Relaxed structures from a DFT study of the etch step *TaCl3 + *Cl → TaCl4(g) (the Ta is an adatom, and takes Cl from the terrace) on Ta(110) with 4.9 Cl per nm² on its terrace

They can include metastable forms and reference structures, such as a clean host or a free molecule. Learned potentials proposed many of the starting structures, and made any amorphous part.

A slab (Cl9Ta65), relaxed in r2SCAN+rVV10 with the first 32 atoms held:
74
Lattice="11.4097 0 0 -3.8032 10.7572 0 0 0 22.5" pbc="T T F"
Ta 0.951 1.345 6
Ta 3.803 1.345 6
Ta 6.656 1.345 6
Ta 9.508 1.345 6
Ta 0 4.034 6
Ta 2.852 4.034 6
Ta 5.705 4.034 6
Ta 8.557 4.034 6
Ta -0.951 6.723 6
Ta 1.902 6.723 6
Ta 4.754 6.723 6
Ta 7.606 6.723 6
Ta -1.902 9.412 6
Ta 0.951 9.412 6
Ta 3.803 9.412 6
Ta 6.656 9.412 6
Ta 0 0 8.329
Ta 2.852 0 8.329
Ta 5.705 0 8.329
Ta 8.557 0 8.329
Ta -0.951 2.689 8.329
Ta 1.902 2.689 8.329
Ta 4.754 2.689 8.329
Ta 7.606 2.689 8.329
Ta -1.902 5.379 8.329
Ta 0.951 5.379 8.329
Ta 3.803 5.379 8.329
Ta 6.656 5.379 8.329
Ta -2.852 8.068 8.329
Ta 0 8.068 8.329
Ta 2.852 8.068 8.329
Ta 5.705 8.068 8.329
Ta 6.656 1.342 10.649
Ta 3.824 1.368 10.586
Ta 9.508 1.354 10.638
Ta 0.008 4.029 10.643
Ta 2.841 4.034 10.601
Ta 5.688 3.998 10.603
Ta 1.906 6.708 10.587
Ta 4.766 6.715 10.642
Ta 7.602 6.701 10.621
Ta -1.888 9.431 10.636
Ta 3.799 9.415 10.632
Ta 0.958 1.345 10.68
Ta 8.561 4.042 10.672
Ta -0.964 6.74 10.679
Ta 0.939 9.409 10.651
Ta 6.658 9.403 10.7
Ta 8.555 0.013 12.848
Ta 2.899 0.093 12.805
Ta 6.641 5.306 12.801
Ta 2.919 8.046 12.841
Ta 8.534 8.067 12.83
Ta 4.748 2.634 12.931
Ta 0.974 5.343 12.864
Ta 1.937 2.731 12.962
Ta 7.614 2.701 13.029
Ta 10.448 2.69 12.952
Ta 3.824 5.298 12.966
Ta 9.487 5.387 13.047
Ta 5.681 8.041 13.023
Ta 1.864 10.753 12.99
Ta 11.403 0.014 13.064
Ta -0.048 8.112 13.056
Cl 7.465 6.711 14.748
Cl -1.838 9.464 14.717
Cl 6.176 1.678 14.872
Cl 0.525 1.813 14.856
Cl 9.071 3.611 14.898
Ta 2.274 6.5 14.916
Cl 5.954 9.845 14.874
Cl -0.289 6.328 15.001
Cl 1.606 8.985 14.957
Cl 4.099 5.221 15.662

A slab (Cl9Ta65), relaxed in r2SCAN+rVV10 with the first 32 atoms held:
74
Lattice="11.4097 0 0 -3.8032 10.7572 0 0 0 22.5" pbc="T T F"
Ta 0.951 1.345 6
Ta 3.803 1.345 6
Ta 6.656 1.345 6
Ta 9.508 1.345 6
Ta 0 4.034 6
Ta 2.852 4.034 6
Ta 5.705 4.034 6
Ta 8.557 4.034 6
Ta -0.951 6.723 6
Ta 1.902 6.723 6
Ta 4.754 6.723 6
Ta 7.606 6.723 6
Ta -1.902 9.412 6
Ta 0.951 9.412 6
Ta 3.803 9.412 6
Ta 6.656 9.412 6
Ta 0 0 8.329
Ta 2.852 0 8.329
Ta 5.705 0 8.329
Ta 8.557 0 8.329
Ta -0.951 2.689 8.329
Ta 1.902 2.689 8.329
Ta 4.754 2.689 8.329
Ta 7.606 2.689 8.329
Ta -1.902 5.379 8.329
Ta 0.951 5.379 8.329
Ta 3.803 5.379 8.329
Ta 6.656 5.379 8.329
Ta -2.852 8.068 8.329
Ta 0 8.068 8.329
Ta 2.852 8.068 8.329
Ta 5.705 8.068 8.329
Ta 3.807 1.347 10.637
Ta 6.664 1.325 10.616
Ta 9.537 1.346 10.6
Ta -0.004 4.003 10.647
Ta 5.713 4.023 10.587
Ta 8.561 4.036 10.617
Ta -0.948 6.718 10.637
Ta 1.896 6.718 10.628
Ta 7.615 6.709 10.628
Ta -1.897 9.414 10.647
Ta 3.823 9.424 10.634
Ta 0.956 1.355 10.651
Ta 2.844 4.063 10.652
Ta 4.734 6.728 10.673
Ta 0.965 9.408 10.706
Ta 6.645 9.395 10.652
Ta 2.881 0.01 12.939
Ta 8.642 0.053 12.856
Ta 4.799 2.632 12.854
Ta 10.467 2.618 12.936
Ta 1.909 2.732 12.947
Ta 7.634 2.654 12.932
Ta 0.88 5.377 12.933
Ta 6.72 5.367 12.856
Ta 9.485 5.385 12.915
Ta -2.79 7.985 12.878
Ta 2.838 8.075 12.864
Ta 5.727 0.03 13.016
Ta -0.044 8.069 12.989
Ta 5.666 8.088 13.021
Ta 7.582 10.736 12.96
Ta 3.733 5.418 13.061
Cl 1.381 1.071 14.796
Cl -0.559 4.284 14.826
Cl 1.995 6.649 14.808
Cl 7.327 8.956 14.819
Cl 3.853 9.505 14.758
Ta 6.057 3.769 14.918
Cl 0.389 9.778 14.863
Cl 3.505 3.593 14.962
Cl 5.374 6.23 14.981
Cl 7.882 2.501 15.655

A slab (Cl9Ta65), relaxed in r2SCAN+rVV10 with the first 32 atoms held:
74
Lattice="11.4097 0 0 -3.8032 10.7572 0 0 0 22.5" pbc="T T F"
Ta 0.951 1.345 6
Ta 3.803 1.345 6
Ta 6.656 1.345 6
Ta 9.508 1.345 6
Ta 0 4.034 6
Ta 2.852 4.034 6
Ta 5.705 4.034 6
Ta 8.557 4.034 6
Ta -0.951 6.723 6
Ta 1.902 6.723 6
Ta 4.754 6.723 6
Ta 7.606 6.723 6
Ta -1.902 9.412 6
Ta 0.951 9.412 6
Ta 3.803 9.412 6
Ta 6.656 9.412 6
Ta 0 0 8.329
Ta 2.852 0 8.329
Ta 5.705 0 8.329
Ta 8.557 0 8.329
Ta -0.951 2.689 8.329
Ta 1.902 2.689 8.329
Ta 4.754 2.689 8.329
Ta 7.606 2.689 8.329
Ta -1.902 5.379 8.329
Ta 0.951 5.379 8.329
Ta 3.803 5.379 8.329
Ta 6.656 5.379 8.329
Ta -2.852 8.068 8.329
Ta 0 8.068 8.329
Ta 2.852 8.068 8.329
Ta 5.705 8.068 8.329
Ta 3.815 1.347 10.627
Ta 6.665 1.331 10.621
Ta 9.521 1.335 10.586
Ta 5.715 4.027 10.584
Ta 8.574 4.029 10.623
Ta 1.896 6.727 10.589
Ta 7.609 6.711 10.627
Ta 0.957 1.356 10.665
Ta 0.007 4.026 10.654
Ta 2.843 4.044 10.654
Ta -0.958 6.707 10.675
Ta 4.742 6.729 10.654
Ta -1.898 9.41 10.661
Ta 0.964 9.425 10.675
Ta 3.812 9.408 10.654
Ta 6.646 9.403 10.666
Ta 0.999 5.464 12.843
Ta 2.787 7.995 12.844
Ta 2.915 0.048 12.946
Ta 8.618 0.057 12.857
Ta 4.781 2.622 12.858
Ta 10.425 2.612 12.857
Ta 6.729 5.375 12.858
Ta 8.532 7.992 12.947
Ta 0 -0.001 12.996
Ta 5.735 0.033 13
Ta 1.875 2.711 13.013
Ta 7.63 2.671 12.954
Ta 9.489 5.34 13.002
Ta 3.762 5.408 12.996
Ta -0.006 8.071 13.013
Ta 5.674 8.086 13.015
Cl 0.015 4.024 14.716
Cl 3.821 9.399 14.716
Cl 1.49 0.95 14.85
Ta 6.032 3.802 14.92
Cl -1.467 7.052 14.86
Cl 7.208 9.035 14.85
Cl 0.472 9.79 14.859
Cl 3.483 3.663 14.963
Cl 5.315 6.251 14.964
Cl 7.84 2.525 15.695

A slab (Cl5Ta64), relaxed in r2SCAN+rVV10 with the first 32 atoms held:
69
Lattice="11.4097 0 0 -3.8032 10.7572 0 0 0 22.5" pbc="T T F"
Ta 0.951 1.345 6
Ta 3.803 1.345 6
Ta 6.656 1.345 6
Ta 9.508 1.345 6
Ta 0 4.034 6
Ta 2.852 4.034 6
Ta 5.705 4.034 6
Ta 8.557 4.034 6
Ta -0.951 6.723 6
Ta 1.902 6.723 6
Ta 4.754 6.723 6
Ta 7.606 6.723 6
Ta -1.902 9.412 6
Ta 0.951 9.412 6
Ta 3.803 9.412 6
Ta 6.656 9.412 6
Ta 0 0 8.329
Ta 2.852 0 8.329
Ta 5.705 0 8.329
Ta 8.557 0 8.329
Ta -0.951 2.689 8.329
Ta 1.902 2.689 8.329
Ta 4.754 2.689 8.329
Ta 7.606 2.689 8.329
Ta -1.902 5.379 8.329
Ta 0.951 5.379 8.329
Ta 3.803 5.379 8.329
Ta 6.656 5.379 8.329
Ta -2.852 8.068 8.329
Ta 0 8.068 8.329
Ta 2.852 8.068 8.329
Ta 5.705 8.068 8.329
Ta 6.653 1.34 10.631
Ta 9.51 1.343 10.588
Ta 3.808 1.354 10.622
Ta 2.852 4.037 10.63
Ta 5.701 4.034 10.618
Ta 8.554 4.04 10.637
Ta -0.95 6.712 10.628
Ta 1.904 6.719 10.58
Ta 4.762 6.721 10.633
Ta 7.612 6.712 10.617
Ta 0.948 1.363 10.69
Ta 0.003 4.032 10.67
Ta -1.895 9.417 10.694
Ta 0.961 9.415 10.695
Ta 3.804 9.406 10.676
Ta 6.647 9.402 10.69
Ta 4.747 2.684 12.848
Ta 6.686 5.384 12.847
Ta 8.561 0.129 12.884
Ta 10.323 2.629 12.897
Ta 7.552 2.71 12.851
Ta -1.879 5.386 12.906
Ta 1.044 5.446 12.906
Ta 3.836 5.36 12.861
Ta 2.853 7.922 12.888
Ta 8.568 7.936 12.893
Ta -0.027 8.018 12.922
Ta 5.723 0.039 12.975
Ta 11.369 0.03 12.991
Ta 2.933 0.106 12.95
Ta 1.921 2.736 12.968
Ta 5.684 8.027 12.977
Cl -0.137 4.118 14.709
Cl 3.868 9.376 14.704
Cl 1.466 1.025 14.826
Cl 7.267 8.971 14.801
Cl 0.43 9.654 14.794

A slab (Cl5Ta64), relaxed in r2SCAN+rVV10 with the first 32 atoms held:
69
Lattice="11.4097 0 0 -3.8032 10.7572 0 0 0 22.5" pbc="T T F"
Ta 0.951 1.345 6
Ta 3.803 1.345 6
Ta 6.656 1.345 6
Ta 9.508 1.345 6
Ta 0 4.034 6
Ta 2.852 4.034 6
Ta 5.705 4.034 6
Ta 8.557 4.034 6
Ta -0.951 6.723 6
Ta 1.902 6.723 6
Ta 4.754 6.723 6
Ta 7.606 6.723 6
Ta -1.902 9.412 6
Ta 0.951 9.412 6
Ta 3.803 9.412 6
Ta 6.656 9.412 6
Ta 0 0 8.329
Ta 2.852 0 8.329
Ta 5.705 0 8.329
Ta 8.557 0 8.329
Ta -0.951 2.689 8.329
Ta 1.902 2.689 8.329
Ta 4.754 2.689 8.329
Ta 7.606 2.689 8.329
Ta -1.902 5.379 8.329
Ta 0.951 5.379 8.329
Ta 3.803 5.379 8.329
Ta 6.656 5.379 8.329
Ta -2.852 8.068 8.329
Ta 0 8.068 8.329
Ta 2.852 8.068 8.329
Ta 5.705 8.068 8.329
Ta 9.516 1.346 10.627
Ta 3.799 1.35 10.629
Ta 0.001 4.035 10.639
Ta 2.847 4.038 10.611
Ta 5.698 4.036 10.629
Ta 8.549 4.032 10.612
Ta 1.901 6.722 10.639
Ta 7.614 6.722 10.642
Ta -1.898 9.405 10.642
Ta 0.95 9.421 10.612
Ta 3.805 9.404 10.627
Ta 6.657 1.344 10.7
Ta 0.953 1.351 10.684
Ta -0.945 6.719 10.687
Ta 4.749 6.719 10.683
Ta 6.657 9.412 10.656
Ta 8.555 0.001 12.762
Ta 0.957 5.375 12.838
Ta 6.667 5.368 12.796
Ta -0.938 10.751 12.796
Ta 4.704 2.725 12.894
Ta 10.426 2.695 12.904
Ta 9.452 5.283 12.938
Ta 2.836 8.097 12.903
Ta 0.071 8.153 12.938
Ta 1.952 2.784 12.958
Ta 7.657 2.771 12.963
Ta 3.732 5.3 12.958
Ta -2.835 8.055 12.968
Ta 5.732 8.113 13.031
Ta 1.841 10.682 12.963
Ta 7.572 10.716 13.032
Cl -1.152 6.865 14.737
Cl 6.253 1.629 14.752
Cl 0.59 1.677 14.791
Cl 4.32 6.952 14.792
Cl 7.239 9 14.928

A slab (Cl5Ta64), relaxed in r2SCAN+rVV10 with the first 32 atoms held:
69
Lattice="11.4097 0 0 -3.8032 10.7572 0 0 0 22.5" pbc="T T F"
Ta 0.951 1.345 6
Ta 3.803 1.345 6
Ta 6.656 1.345 6
Ta 9.508 1.345 6
Ta 0 4.034 6
Ta 2.852 4.034 6
Ta 5.705 4.034 6
Ta 8.557 4.034 6
Ta -0.951 6.723 6
Ta 1.902 6.723 6
Ta 4.754 6.723 6
Ta 7.606 6.723 6
Ta -1.902 9.412 6
Ta 0.951 9.412 6
Ta 3.803 9.412 6
Ta 6.656 9.412 6
Ta 0 0 8.329
Ta 2.852 0 8.329
Ta 5.705 0 8.329
Ta 8.557 0 8.329
Ta -0.951 2.689 8.329
Ta 1.902 2.689 8.329
Ta 4.754 2.689 8.329
Ta 7.606 2.689 8.329
Ta -1.902 5.379 8.329
Ta 0.951 5.379 8.329
Ta 3.803 5.379 8.329
Ta 6.656 5.379 8.329
Ta -2.852 8.068 8.329
Ta 0 8.068 8.329
Ta 2.852 8.068 8.329
Ta 5.705 8.068 8.329
Ta 3.803 1.344 10.642
Ta 6.653 1.334 10.602
Ta 0.955 1.354 10.604
Ta -0.013 4.017 10.609
Ta 5.725 4.029 10.629
Ta -0.937 6.734 10.617
Ta 4.742 6.71 10.617
Ta -1.919 9.416 10.629
Ta 3.819 9.428 10.61
Ta 9.511 1.344 10.661
Ta 2.854 4.043 10.711
Ta 8.561 4.032 10.67
Ta 1.902 6.722 10.666
Ta 7.608 6.722 10.651
Ta 0.951 9.402 10.711
Ta 6.655 9.412 10.671
Ta 0.048 0.122 12.925
Ta 7.562 2.562 12.923
Ta -0.931 2.714 12.906
Ta 4.822 2.692 12.864
Ta 0.851 5.315 12.861
Ta 6.65 5.355 12.872
Ta -1.861 5.491 12.923
Ta 5.67 7.951 12.923
Ta -2.839 8.087 12.886
Ta 2.959 8.127 12.864
Ta -1.012 10.749 12.862
Ta 4.738 10.731 12.889
Ta 5.763 0.061 12.966
Ta 1.845 2.625 12.968
Ta 3.87 5.427 12.994
Ta -0.064 8.017 12.996
Cl 8.608 3.989 14.703
Cl 1.903 6.719 14.687
Cl 6.79 9.327 14.704
Cl 3.352 3.591 14.774
Cl 0.457 9.851 14.774

A slab (Cl9Ta65), relaxed in r2SCAN+rVV10 with the first 32 atoms held:
74
Lattice="11.4097 0 0 -3.8032 10.7572 0 0 0 22.5" pbc="T T F"
Ta 0.951 1.345 6
Ta 3.803 1.345 6
Ta 6.656 1.345 6
Ta 9.508 1.345 6
Ta 0 4.034 6
Ta 2.852 4.034 6
Ta 5.705 4.034 6
Ta 8.557 4.034 6
Ta -0.951 6.723 6
Ta 1.902 6.723 6
Ta 4.754 6.723 6
Ta 7.606 6.723 6
Ta -1.902 9.412 6
Ta 0.951 9.412 6
Ta 3.803 9.412 6
Ta 6.656 9.412 6
Ta 0 0 8.329
Ta 2.852 0 8.329
Ta 5.705 0 8.329
Ta 8.557 0 8.329
Ta -0.951 2.689 8.329
Ta 1.902 2.689 8.329
Ta 4.754 2.689 8.329
Ta 7.606 2.689 8.329
Ta -1.902 5.379 8.329
Ta 0.951 5.379 8.329
Ta 3.803 5.379 8.329
Ta 6.656 5.379 8.329
Ta -2.852 8.068 8.329
Ta 0 8.068 8.329
Ta 2.852 8.068 8.329
Ta 5.705 8.068 8.329
Ta 3.836 1.343 10.645
Ta 9.5 1.304 10.59
Ta 2.827 4.002 10.608
Ta 5.69 4.003 10.597
Ta 1.899 6.757 10.633
Ta 4.784 6.755 10.603
Ta 7.605 6.753 10.577
Ta -1.891 9.422 10.647
Ta 6.648 9.398 10.647
Ta 0.957 1.346 10.695
Ta 6.673 1.349 10.664
Ta -0.014 4.045 10.661
Ta 8.568 4.022 10.657
Ta -0.96 6.703 10.678
Ta 0.968 9.417 10.656
Ta 3.798 9.414 10.67
Ta 10.387 2.591 12.806
Ta 3.829 5.358 12.757
Ta 6.67 5.407 12.781
Ta 8.465 8.074 12.849
Ta 2.936 0.05 12.878
Ta 0.969 5.44 12.898
Ta 4.833 10.738 12.919
Ta 5.739 0.036 12.978
Ta 1.942 2.686 12.977
Ta 7.666 2.706 13.02
Ta -1.87 5.353 13.041
Ta -0.037 8.067 12.982
Ta 2.833 8.062 12.983
Ta 7.583 10.672 12.973
Ta 4.692 2.741 13.06
Ta 5.731 8.055 13.132
Cl -0.02 3.956 14.712
Cl 1.472 0.877 14.802
Cl 7.252 0.962 14.842
Cl -1.608 7.211 14.835
Cl 1.277 9.184 14.83
Cl 7.714 4.524 15.01
Ta 5.214 5.359 15.006
Cl 2.725 6.147 14.981
Cl 4.686 3.063 15.626
Cl 5.6 7.674 15.651

A slab (Cl9Ta65), relaxed in r2SCAN+rVV10 with the first 32 atoms held:
74
Lattice="11.4097 0 0 -3.8032 10.7572 0 0 0 22.5" pbc="T T F"
Ta 0.951 1.345 6
Ta 3.803 1.345 6
Ta 6.656 1.345 6
Ta 9.508 1.345 6
Ta 0 4.034 6
Ta 2.852 4.034 6
Ta 5.705 4.034 6
Ta 8.557 4.034 6
Ta -0.951 6.723 6
Ta 1.902 6.723 6
Ta 4.754 6.723 6
Ta 7.606 6.723 6
Ta -1.902 9.412 6
Ta 0.951 9.412 6
Ta 3.803 9.412 6
Ta 6.656 9.412 6
Ta 0 0 8.329
Ta 2.852 0 8.329
Ta 5.705 0 8.329
Ta 8.557 0 8.329
Ta -0.951 2.689 8.329
Ta 1.902 2.689 8.329
Ta 4.754 2.689 8.329
Ta 7.606 2.689 8.329
Ta -1.902 5.379 8.329
Ta 0.951 5.379 8.329
Ta 3.803 5.379 8.329
Ta 6.656 5.379 8.329
Ta -2.852 8.068 8.329
Ta 0 8.068 8.329
Ta 2.852 8.068 8.329
Ta 5.705 8.068 8.329
Ta 3.831 1.347 10.642
Ta 9.5 1.311 10.597
Ta 2.828 4.004 10.603
Ta 5.69 3.995 10.595
Ta 1.89 6.754 10.631
Ta 4.78 6.755 10.606
Ta 7.609 6.76 10.581
Ta -1.901 9.429 10.648
Ta 3.806 9.424 10.643
Ta 6.658 9.401 10.645
Ta 6.672 1.345 10.677
Ta 0.951 1.351 10.69
Ta -0.018 4.044 10.666
Ta 8.563 4.025 10.659
Ta -0.952 6.713 10.69
Ta 0.961 9.416 10.667
Ta 10.382 2.61 12.822
Ta 3.832 5.336 12.755
Ta 6.673 5.405 12.783
Ta 8.451 8.093 12.849
Ta 2.896 0.077 12.944
Ta 0.971 5.441 12.913
Ta 2.858 8.078 12.854
Ta 4.813 10.729 12.919
Ta 1.942 2.698 12.971
Ta 7.67 2.692 13.024
Ta 4.692 2.759 13.044
Ta -1.859 5.36 13.041
Ta -0.005 8.087 13.005
Ta 1.93 10.733 13.002
Ta 7.578 10.694 12.972
Ta 5.752 8.057 13.137
Cl -0.104 4.034 14.742
Cl 7.222 0.94 14.842
Cl 1.375 0.967 14.813
Cl -1.628 7.209 14.823
Cl 2.679 6.278 14.898
Cl 0.454 9.804 14.867
Cl 7.707 4.507 15.003
Ta 5.203 5.334 15.001
Cl 4.699 3.036 15.634
Cl 5.617 7.642 15.648

A slab (Cl9Ta65), relaxed in r2SCAN+rVV10 with the first 32 atoms held:
74
Lattice="11.4097 0 0 -3.8032 10.7572 0 0 0 22.5" pbc="T T F"
Ta 0.951 1.345 6
Ta 3.803 1.345 6
Ta 6.656 1.345 6
Ta 9.508 1.345 6
Ta 0 4.034 6
Ta 2.852 4.034 6
Ta 5.705 4.034 6
Ta 8.557 4.034 6
Ta -0.951 6.723 6
Ta 1.902 6.723 6
Ta 4.754 6.723 6
Ta 7.606 6.723 6
Ta -1.902 9.412 6
Ta 0.951 9.412 6
Ta 3.803 9.412 6
Ta 6.656 9.412 6
Ta 0 0 8.329
Ta 2.852 0 8.329
Ta 5.705 0 8.329
Ta 8.557 0 8.329
Ta -0.951 2.689 8.329
Ta 1.902 2.689 8.329
Ta 4.754 2.689 8.329
Ta 7.606 2.689 8.329
Ta -1.902 5.379 8.329
Ta 0.951 5.379 8.329
Ta 3.803 5.379 8.329
Ta 6.656 5.379 8.329
Ta -2.852 8.068 8.329
Ta 0 8.068 8.329
Ta 2.852 8.068 8.329
Ta 5.705 8.068 8.329
Ta 9.491 1.338 10.624
Ta 3.839 1.372 10.614
Ta 2.835 4.007 10.58
Ta 5.686 3.996 10.608
Ta 8.553 4.02 10.634
Ta -0.014 4.053 10.635
Ta 7.609 6.726 10.561
Ta 4.777 6.751 10.607
Ta 0.942 1.341 10.69
Ta 6.673 1.34 10.683
Ta -0.949 6.724 10.698
Ta 1.902 6.731 10.662
Ta -1.899 9.424 10.656
Ta 0.951 9.419 10.687
Ta 3.79 9.404 10.659
Ta 6.65 9.405 10.658
Ta 2.926 0.132 12.837
Ta 10.41 2.694 12.828
Ta 3.804 5.329 12.761
Ta 6.659 5.403 12.779
Ta 8.459 8.046 12.809
Ta 1.924 2.723 12.933
Ta 0.921 5.367 12.933
Ta 4.807 10.721 12.882
Ta 5.684 0.014 13.025
Ta 7.664 2.718 13.004
Ta 9.517 5.328 13.01
Ta 2.873 8.047 12.97
Ta 7.539 10.699 12.979
Ta 4.675 2.723 13.106
Ta 5.728 8.031 13.119
Ta -0.027 8.118 13.064
Cl -1.866 9.418 14.67
Cl 7.291 0.974 14.829
Cl 0.426 1.769 14.76
Cl -0.499 6.298 14.875
Cl 1.536 9.075 14.889
Cl 7.71 4.612 15.037
Ta 5.224 5.398 15.021
Cl 2.776 6.024 15.058
Cl 4.753 3.094 15.642
Cl 5.615 7.716 15.65
